Relaxed point defects in SrCaSn (Pnma)

Each is one defect in a periodic cell, named by the atoms that it adds and removes. Nearby atoms may have rearranged, and its site needn't be the most stable one. Unless it was free, the lattice is the bulk crystal's, which may come from another functional.

Ca in place of one Sn atom (Ca17Sn15Sr16, charge -1, atomic moments summing to 0.3 μB), loosely relaxed in r2SCAN+rVV10:
48
Lattice="-8.3995 0 9.5592 -8.3995 0 -9.5592 -8.3995 -10.3079 0" pbc="T T T"
Ca -15.546 -9.008 -9.157
Sr -12.765 -6.368 -7.915
Sr -8.652 -1.556 -6.529
Ca -14.899 -9.006 -5.952
Sn -14.573 -3.838 -5.846
Ca -11.386 -3.916 -5.437
Ca -13.823 -1.298 -4.128
Ca -13.819 -6.393 -4.035
Ca -5.45 -1.327 -4.038
Sn -10.582 -6.456 -3.703
Sn -10.643 -1.348 -3.706
Sr -8.206 -3.884 -3.054
Sr -16.594 -3.861 -3.05
Sr -16.637 -9.034 -2.822
Sr -20.828 -9.021 -1.776
Sr -12.404 -9.013 -1.726
Sr -12.417 -3.873 -1.732
Sn -6.416 -6.388 -1.152
Sn -14.82 -1.339 -1.141
Sn -14.811 -6.446 -0.973
Sn -6.411 -1.268 -0.975
Ca -18.043 -6.416 -0.671
Ca -9.623 -6.438 -0.677
Ca -9.652 -1.312 -0.668
Ca -15.547 -9.018 0.732
Ca -15.526 -3.867 0.674
Ca -7.122 -3.866 0.661
Sn -18.791 -9.018 1.025
Sn -18.777 -3.873 1.049
Sn -10.282 -9.023 1.095
Sn -10.376 -3.874 1.056
Sr -12.772 -1.364 1.648
Sr -12.777 -6.463 1.778
Sr -4.375 -1.288 1.773
Sr -16.96 -6.437 3.036
Sr -8.674 -6.182 3.032
Sr -8.562 -1.285 3.04
Sn -14.507 -9.018 3.724
Sn -14.577 -3.885 3.728
Ca -19.787 -9.016 4.113
Ca -11.199 -9.019 4.127
Ca -11.401 -3.805 4.125
Ca -13.822 -6.443 5.426
Sn -10.641 -6.398 5.843
Sn -10.6 -1.292 5.859
Sr -16.617 -9.029 6.415
Sr -12.411 -3.862 7.823
Ca -9.619 -1.296 8.885

Sn in place of one Ca atom (Ca31Sn33Sr32, charge +2), relaxed in r2SCAN+rVV10:
96
Lattice="8.3995 -10.3079 9.5592 -8.3995 -10.3079 9.5592 8.3995 -10.3079 -9.5592" pbc="T T T"
Sr 8.245 -11.587 -6.586
Sn 10.607 -14.166 -5.82
Ca 5.468 -14.193 -5.462
Ca 5.458 -9.026 -5.422
Sn 6.191 -11.608 -3.764
Sr 8.569 -14.165 -3.029
Sr 4.372 -9.025 -1.754
Sr 4.416 -14.183 -1.745
Sn 10.406 -16.754 -1.016
Sn 1.975 -11.63 -1.045
Sn 1.973 -6.42 -1.045
Sn 1.924 -16.887 -0.943
Ca 7.163 -16.758 -0.68
Ca 7.137 -11.6 -0.689
Sn 1.107 -19.334 0.637
Ca 9.672 -19.334 0.688
Ca 1.243 -14.154 0.709
Ca 9.662 -14.16 0.681
Ca 1.271 -9.026 0.682
Ca 1.243 -3.895 0.708
Sn 6.449 -19.332 1.031
Sn 14.872 -19.332 1.037
Sn 6.421 -14.186 1.021
Sn 6.412 -9.023 1.02
Sr 4.005 -21.838 1.745
Sr 4.006 -16.827 1.745
Sr 4.028 -11.603 1.745
Sr 4.027 -6.447 1.743
Sr 12.426 -21.966 1.774
Sr 12.429 -16.702 1.775
Sr 8.233 -21.918 3.011
Sr -0.156 -16.771 2.975
Sr 8.233 -16.749 3.011
Sr -0.177 -11.584 3.049
Sr 8.218 -11.598 3.032
Sr -0.178 -6.467 3.049
Sn 2.195 -19.332 3.557
Sn 10.667 -19.333 3.729
Sn 2.211 -14.189 3.739
Sn 10.611 -24.509 3.77
Sn 10.611 -14.155 3.772
Sn 2.217 -9.023 3.76
Ca 5.44 -24.472 4.07
Ca 5.51 -19.332 4.068
Ca -2.932 -14.164 4.098
Ca 5.442 -14.193 4.069
Ca -2.956 -9.025 4.115
Ca 5.455 -9.025 4.08
Ca 2.922 -21.913 5.434
Ca 2.923 -16.751 5.433
Ca 11.35 -21.93 5.467
Ca 11.349 -16.735 5.466
Ca 2.932 -11.613 5.459
Ca 2.932 -6.433 5.46
Sn 6.156 -21.886 5.801
Sn -2.21 -16.751 5.795
Sn 6.156 -16.779 5.8
Sn -2.243 -11.601 5.836
Sn 6.174 -11.608 5.804
Sn -2.242 -6.448 5.837
Sr 8.501 -24.455 6.508
Sr 0.126 -19.332 6.523
Sr 8.585 -19.332 6.511
Sr 0.169 -14.192 6.528
Sr 8.5 -14.209 6.508
Sr 0.166 -9.025 6.54
Sr 4.36 -24.476 7.8
Sr -3.986 -14.174 7.814
Sr 4.36 -14.188 7.798
Sr 4.342 -9.024 7.755
Sr 4.406 -19.333 7.867
Sr -4.046 -9.024 7.867
Sn 1.981 -21.892 8.496
Sn 1.981 -16.774 8.495
Sn 2.004 -11.605 8.541
Sn -6.474 -11.469 8.615
Ca 7.104 -27.059 8.861
Ca 7.137 -21.904 8.879
Ca -1.264 -16.754 8.869
Ca 7.135 -16.76 8.878
Ca -1.24 -11.598 8.878
Ca 7.105 -11.605 8.86
Ca 1.246 -19.333 10.233
Ca 1.26 -14.198 10.238
Sn 6.421 -24.491 10.582
Sn 6.439 -19.333 10.616
Sn -1.981 -14.169 10.58
Sn 6.42 -14.173 10.581
Sr 4.021 -21.905 11.313
Sr 4.019 -16.761 11.313
Sr -0.182 -16.759 12.59
Sn 2.202 -19.331 13.307
Ca 2.928 -21.872 15.024
Ca 2.928 -16.791 15.025
Sn -2.226 -16.748 15.364
Sr 0.141 -19.332 16.095

One Sn vacancy (Ca32Sn31Sr32, charge +2), relaxed in r2SCAN+rVV10:
95
Lattice="8.3995 -10.3079 9.5592 -8.3995 -10.3079 9.5592 8.3995 -10.3079 -9.5592" pbc="T T T"
Sr 8.128 -11.725 -6.58
Sn 10.638 -14.126 -5.802
Ca 5.459 -9.018 -5.455
Ca 5.442 -14.193 -5.448
Sn 6.211 -11.59 -3.751
Sr 8.579 -14.163 -3.018
Sr 4.39 -14.158 -1.756
Sr 4.366 -9.016 -1.734
Sn 2.001 -16.752 -0.986
Sn 10.387 -16.755 -1.009
Sn 1.986 -11.59 -1.03
Sn 1.985 -6.444 -1.029
Ca 7.161 -16.743 -0.689
Ca 7.146 -11.6 -0.663
Ca 1.343 -19.323 0.723
Ca 9.631 -19.324 0.707
Ca 1.276 -14.152 0.687
Ca 9.678 -14.16 0.698
Ca 1.273 -9.017 0.704
Ca 1.276 -3.882 0.687
Sn 6.45 -14.159 1.041
Sn 6.436 -9.016 1.03
Sn 6.361 -19.324 1.058
Sn 14.926 -19.323 1.092
Sr 4.135 -22.043 1.7
Sr 4.134 -16.606 1.7
Sr 12.42 -21.903 1.771
Sr 12.42 -16.748 1.771
Sr 4.048 -11.581 1.754
Sr 4.048 -6.453 1.753
Sr 8.252 -21.924 3.043
Sr 8.251 -16.725 3.045
Sr -0.273 -16.615 2.98
Sr -0.169 -11.589 3.042
Sr -0.169 -6.444 3.043
Sr 8.242 -11.589 3.053
Sn 10.621 -24.483 3.77
Sn 10.62 -19.323 3.755
Sn 2.239 -14.215 3.758
Sn 10.62 -14.164 3.771
Sn 2.24 -9.017 3.764
Ca 5.482 -24.492 4.12
Ca 5.552 -19.326 4.105
Ca 5.483 -14.158 4.121
Ca -2.96 -14.149 4.112
Ca -2.93 -9.018 4.116
Ca 5.477 -9.017 4.109
Ca 2.948 -21.891 5.494
Ca 11.355 -21.897 5.472
Ca 2.946 -16.759 5.495
Ca 11.354 -16.75 5.473
Ca 2.95 -11.598 5.485
Ca 2.95 -6.435 5.484
Sn 6.155 -21.885 5.815
Sn -2.189 -16.753 5.808
Sn 6.152 -16.766 5.814
Sn -2.212 -11.596 5.824
Sn 6.188 -11.593 5.836
Sn -2.211 -6.438 5.824
Sr 8.58 -24.472 6.549
Sr 0.179 -14.178 6.541
Sr 0.187 -9.016 6.525
Sr 0.102 -19.325 6.621
Sr 8.599 -19.325 6.552
Sr 8.58 -14.176 6.55
Sr 4.38 -24.485 7.826
Sr -4.01 -14.182 7.805
Sr 4.38 -14.163 7.827
Sr -4.016 -9.015 7.814
Sr 4.39 -9.015 7.847
Sr 4.41 -19.324 7.886
Sn 1.985 -21.885 8.521
Sn 1.986 -16.763 8.523
Sn -6.4 -11.589 8.575
Sn 1.987 -11.586 8.55
Ca 7.164 -27.055 8.88
Ca 7.148 -21.897 8.89
Ca 7.147 -16.751 8.889
Ca -1.254 -16.74 8.895
Ca -1.239 -11.597 8.87
Ca 7.164 -11.591 8.881
Ca 1.272 -19.324 10.275
Ca 1.277 -14.181 10.256
Sn 6.426 -24.474 10.605
Sn 6.447 -19.325 10.621
Sn -1.951 -14.181 10.6
Sn 6.427 -14.174 10.604
Sr 4.036 -21.889 11.328
Sr 4.036 -16.76 11.328
Sr -0.158 -16.752 12.611
Sn 2.23 -19.324 13.335
Ca 2.944 -21.897 15.052
Ca 2.945 -16.751 15.051
Sn -2.212 -16.749 15.394
Sr 0.181 -19.324 16.115

One interstitial Ca atom (Ca33Sn32Sr32, charge +2), relaxed in r2SCAN+rVV10:
97
Lattice="8.3995 -10.3079 9.5592 -8.3995 -10.3079 9.5592 8.3995 -10.3079 -9.5592" pbc="T T T"
Sr 8.258 -11.594 -6.565
Sn 10.634 -14.173 -5.831
Ca 5.529 -14.173 -5.611
Ca 5.449 -9.03 -5.483
Sn 6.187 -11.601 -3.805
Sr 8.601 -14.173 -3.041
Sr 4.545 -14.176 -2.238
Sr 4.386 -9 -1.766
Sn 10.35 -16.771 -1.054
Sn 1.972 -6.458 -1.049
Sn 2.042 -16.613 -0.892
Sn 2.041 -11.732 -0.894
Ca 7.103 -16.764 -0.704
Ca 7.102 -11.585 -0.702
Ca 1.236 -19.336 0.658
Ca 9.662 -19.349 0.666
Ca 0.642 -14.172 0.735
Ca 9.759 -14.175 0.67
Ca 1.233 -9.011 0.657
Ca 1.267 -3.866 0.656
Ca 3.526 -14.17 0.776
Sn 6.462 -19.384 1.021
Sn 14.819 -19.334 1.015
Sn 6.52 -14.175 0.998
Sn 6.463 -8.964 1.02
Sr 4.038 -21.915 1.723
Sr 12.432 -21.902 1.732
Sr 4.037 -6.432 1.723
Sr 12.38 -16.796 1.754
Sr 4.096 -17.185 1.903
Sr 4.095 -11.158 1.905
Sr 8.252 -21.937 3
Sr -0.172 -16.856 3.036
Sr 8.257 -16.753 3.007
Sr 8.257 -11.593 3.007
Sr -0.172 -11.49 3.037
Sr -0.142 -6.443 2.995
Sn 2.201 -14.171 3.633
Sn 10.606 -19.332 3.745
Sn 10.672 -24.481 3.766
Sn 2.239 -19.365 3.751
Sn 10.6 -14.172 3.763
Sn 2.238 -8.979 3.751
Ca 5.475 -24.481 4.06
Ca 5.543 -19.415 4.14
Ca -2.955 -14.174 4.074
Ca 5.469 -14.173 4.053
Ca -2.952 -9.01 4.075
Ca 5.546 -8.93 4.139
Ca 2.951 -21.918 5.46
Ca 11.309 -21.875 5.459
Ca 2.94 -16.75 5.454
Ca 11.34 -16.748 5.458
Ca 2.94 -11.592 5.456
Ca 2.952 -6.427 5.46
Sn 6.215 -21.944 5.81
Sn -2.212 -16.759 5.782
Sn 6.163 -16.76 5.755
Sn -2.212 -11.589 5.782
Sn 6.163 -11.586 5.754
Sn -2.214 -6.44 5.753
Sr 8.591 -24.481 6.523
Sr 0.175 -19.349 6.518
Sr 8.568 -19.309 6.519
Sr 0.169 -14.174 6.484
Sr 8.555 -14.174 6.518
Sr 0.175 -8.999 6.517
Sr 4.331 -24.48 7.729
Sr 4.348 -19.315 7.794
Sr -4.022 -14.173 7.786
Sr 4.383 -14.174 7.791
Sr -4.014 -9.039 7.793
Sr 4.349 -9.029 7.794
Sn 1.951 -21.885 8.506
Sn 1.994 -16.738 8.5
Sn -6.428 -11.582 8.51
Sn 1.995 -11.608 8.501
Ca 7.13 -16.757 8.83
Ca -1.237 -16.726 8.839
Ca -1.235 -11.621 8.838
Ca 7.131 -11.591 8.831
Ca 7.054 -27.077 8.851
Ca 7.051 -21.885 8.852
Ca 1.263 -19.307 10.224
Ca 1.29 -14.174 10.228
Sn 6.087 -24.482 10.536
Sn 6.442 -14.174 10.512
Sn 6.418 -19.32 10.574
Sn -1.96 -14.173 10.569
Sr 3.979 -21.862 11.313
Sr 4.033 -16.752 11.291
Sr -0.148 -16.716 12.559
Sn 2.205 -19.322 13.304
Ca 2.94 -21.904 15.018
Ca 2.906 -16.78 15.018
Sn -2.184 -16.71 15.37
Sr 0.167 -19.348 16.08

One Ca vacancy (Ca31Sn32Sr32, charge -2), relaxed in r2SCAN+rVV10:
95
Lattice="8.3995 -10.3079 9.5592 -8.3995 -10.3079 9.5592 8.3995 -10.3079 -9.5592" pbc="T T T"
Sr 8.328 -11.334 -6.696
Sn 10.602 -14.154 -5.813
Ca 5.514 -14.124 -5.496
Ca 5.4 -9.019 -5.48
Sn 6.195 -11.568 -3.77
Sr 8.55 -14.154 -3.047
Sr 4.355 -14.172 -1.753
Sr 4.374 -9.019 -1.756
Sn 1.972 -16.688 -1.071
Sn 10.333 -16.747 -1.045
Sn 1.983 -11.578 -1.019
Sn 1.983 -6.463 -1.018
Ca 7.085 -16.755 -0.701
Ca 7.13 -11.597 -0.687
Ca 9.669 -19.329 0.684
Ca 1.27 -14.179 0.683
Ca 9.638 -14.185 0.684
Ca 1.263 -9.021 0.699
Ca 1.268 -3.862 0.683
Sn 6.421 -19.328 1.033
Sn 14.664 -19.327 1.017
Sn 6.404 -14.178 1.028
Sn 6.424 -9.02 1.04
Sr 12.422 -21.904 1.728
Sr 3.902 -21.769 1.722
Sr 3.902 -16.889 1.721
Sr 12.42 -16.752 1.727
Sr 4.033 -11.592 1.765
Sr 4.033 -6.449 1.766
Sr -0.073 -17.01 2.867
Sr 8.213 -21.905 3.029
Sr 8.212 -16.752 3.029
Sr -0.168 -11.601 3.018
Sr 8.236 -11.599 3.049
Sr -0.168 -6.441 3.017
Sn 10.637 -24.466 3.738
Sn 2.204 -14.192 3.746
Sn 10.636 -14.189 3.737
Sn 10.563 -19.326 3.774
Sn 2.232 -9.02 3.761
Sn 2.303 -19.327 3.889
Ca 5.44 -24.456 4.074
Ca 5.482 -19.328 4.13
Ca -2.887 -14.225 4.065
Ca 5.441 -14.2 4.074
Ca -2.955 -9.022 4.114
Ca 5.495 -9.02 4.122
Ca 2.94 -21.92 5.494
Ca 11.333 -21.901 5.468
Ca 11.332 -16.752 5.469
Ca 2.941 -16.735 5.494
Ca 2.923 -11.611 5.463
Ca 2.923 -6.427 5.462
Sn 6.192 -21.92 5.829
Sn -2.204 -16.78 5.791
Sn 6.192 -16.737 5.829
Sn -2.213 -11.618 5.775
Sn 6.165 -11.611 5.813
Sn -2.213 -6.425 5.773
Sr 8.576 -24.503 6.548
Sr 0.179 -19.328 6.543
Sr 0.15 -14.194 6.512
Sr 8.576 -14.153 6.548
Sr 0.145 -9.02 6.533
Sr 8.567 -19.328 6.562
Sr 4.379 -24.5 7.811
Sr 4.34 -19.328 7.788
Sr -4.044 -14.175 7.808
Sr 4.379 -14.156 7.81
Sr 4.354 -9.019 7.796
Sr -4.187 -9.021 7.903
Sn -6.429 -11.662 8.489
Sn 1.935 -11.602 8.515
Sn 1.972 -21.911 8.561
Sn 1.972 -16.745 8.561
Ca 7.178 -27.104 8.886
Ca 7.137 -21.902 8.876
Ca 7.137 -16.753 8.876
Ca -1.268 -16.749 8.873
Ca -1.313 -11.593 8.86
Ca 7.176 -11.553 8.885
Ca 1.24 -14.165 10.245
Ca 1.265 -19.328 10.274
Sn 6.435 -24.495 10.562
Sn 6.412 -19.328 10.595
Sn -1.995 -14.169 10.588
Sn 6.433 -14.16 10.561
Sr 4.033 -21.93 11.328
Sr 4.034 -16.727 11.328
Sr -0.163 -16.748 12.61
Sn 2.206 -19.328 13.345
Ca 2.948 -21.926 15.035
Ca 2.948 -16.73 15.034
Sn -2.235 -16.737 15.373
Sr 0.259 -19.328 16.267

One Sr vacancy (Ca32Sn32Sr31, charge -2), relaxed in r2SCAN+rVV10:
95
Lattice="8.3995 -10.3079 9.5592 -8.3995 -10.3079 9.5592 8.3995 -10.3079 -9.5592" pbc="T T T"
Sr 8.239 -11.551 -6.472
Sn 10.624 -14.136 -5.763
Ca 5.45 -14.21 -5.481
Ca 5.601 -9.02 -5.326
Sn 6.094 -11.704 -3.778
Sr 8.558 -14.205 -3.011
Sr 4.396 -14.139 -1.762
Sr 4.378 -9.019 -1.752
Sn 10.401 -16.766 -1.025
Sn 1.982 -16.743 -1.044
Sn 1.957 -11.597 -1.008
Sn 1.958 -6.442 -1.008
Ca 7.319 -11.409 -0.886
Ca 7.147 -16.748 -0.675
Ca 1.25 -19.328 0.654
Ca 9.694 -19.326 0.701
Ca 1.275 -14.189 0.71
Ca 9.685 -14.198 0.704
Ca 1.269 -9.02 0.697
Ca 1.277 -3.849 0.711
Sn 6.465 -19.326 1.022
Sn 6.454 -14.113 0.978
Sn 14.813 -19.327 1.061
Sn 6.439 -9.021 1.059
Sr 4.093 -11.592 1.706
Sr 4.094 -6.449 1.707
Sr 4.021 -21.883 1.77
Sr 12.466 -21.878 1.814
Sr 4.02 -16.771 1.77
Sr 12.467 -16.777 1.815
Sr 8.236 -11.577 2.947
Sr 8.241 -21.902 3.033
Sr 8.24 -16.75 3.034
Sr -0.146 -11.602 3.025
Sr -0.146 -6.437 3.025
Sr -0.161 -16.795 3.087
Sn 2.297 -19.327 3.595
Sn 10.602 -24.49 3.768
Sn 10.658 -19.327 3.776
Sn 2.224 -14.209 3.796
Sn 10.601 -14.163 3.768
Sn 2.231 -9.019 3.76
Ca 5.462 -24.466 4.072
Ca 5.452 -19.328 4.084
Ca 5.461 -14.189 4.075
Ca -2.951 -14.137 4.077
Ca -2.927 -9.02 4.094
Ca 5.464 -9.021 4.1
Ca 11.326 -21.918 5.482
Ca 2.796 -21.763 5.529
Ca 2.796 -16.891 5.528
Ca 11.326 -16.736 5.48
Ca 2.953 -11.601 5.464
Ca 2.954 -6.435 5.463
Sn 6.156 -21.897 5.803
Sn 6.155 -16.759 5.804
Sn -2.306 -16.643 5.78
Sn -2.213 -11.576 5.812
Sn 6.195 -11.602 5.796
Sn -2.213 -6.463 5.812
Sr 8.559 -24.489 6.539
Sr 8.553 -19.327 6.547
Sr 8.559 -14.165 6.541
Sr 0.157 -14.141 6.549
Sr 0.179 -9.019 6.55
Sr 4.372 -24.466 7.792
Sr 4.392 -19.326 7.833
Sr -4.004 -14.207 7.796
Sr 4.372 -14.187 7.793
Sr -4.013 -9.018 7.811
Sr 4.379 -9.019 7.811
Sn -6.417 -11.603 8.515
Sn 2 -11.581 8.535
Sn 2.12 -21.987 8.631
Sn 2.119 -16.668 8.631
Ca -1.081 -16.941 8.672
Ca 7.142 -27.059 8.882
Ca 7.123 -21.909 8.877
Ca 7.125 -16.744 8.879
Ca -1.253 -11.596 8.884
Ca 7.143 -11.593 8.883
Ca 1.313 -19.328 10.139
Ca 1.285 -14.149 10.265
Sn -1.946 -14.233 10.535
Sn 6.446 -24.493 10.591
Sn 6.444 -19.327 10.602
Sn 6.447 -14.161 10.592
Sr 4.048 -21.92 11.343
Sr 4.049 -16.735 11.344
Sr -0.163 -16.77 12.505
Sn 2.229 -19.327 13.285
Ca 2.933 -21.898 15.028
Ca 2.932 -16.754 15.028
Sn -2.205 -16.746 15.354
Sr 0.175 -19.327 16.061
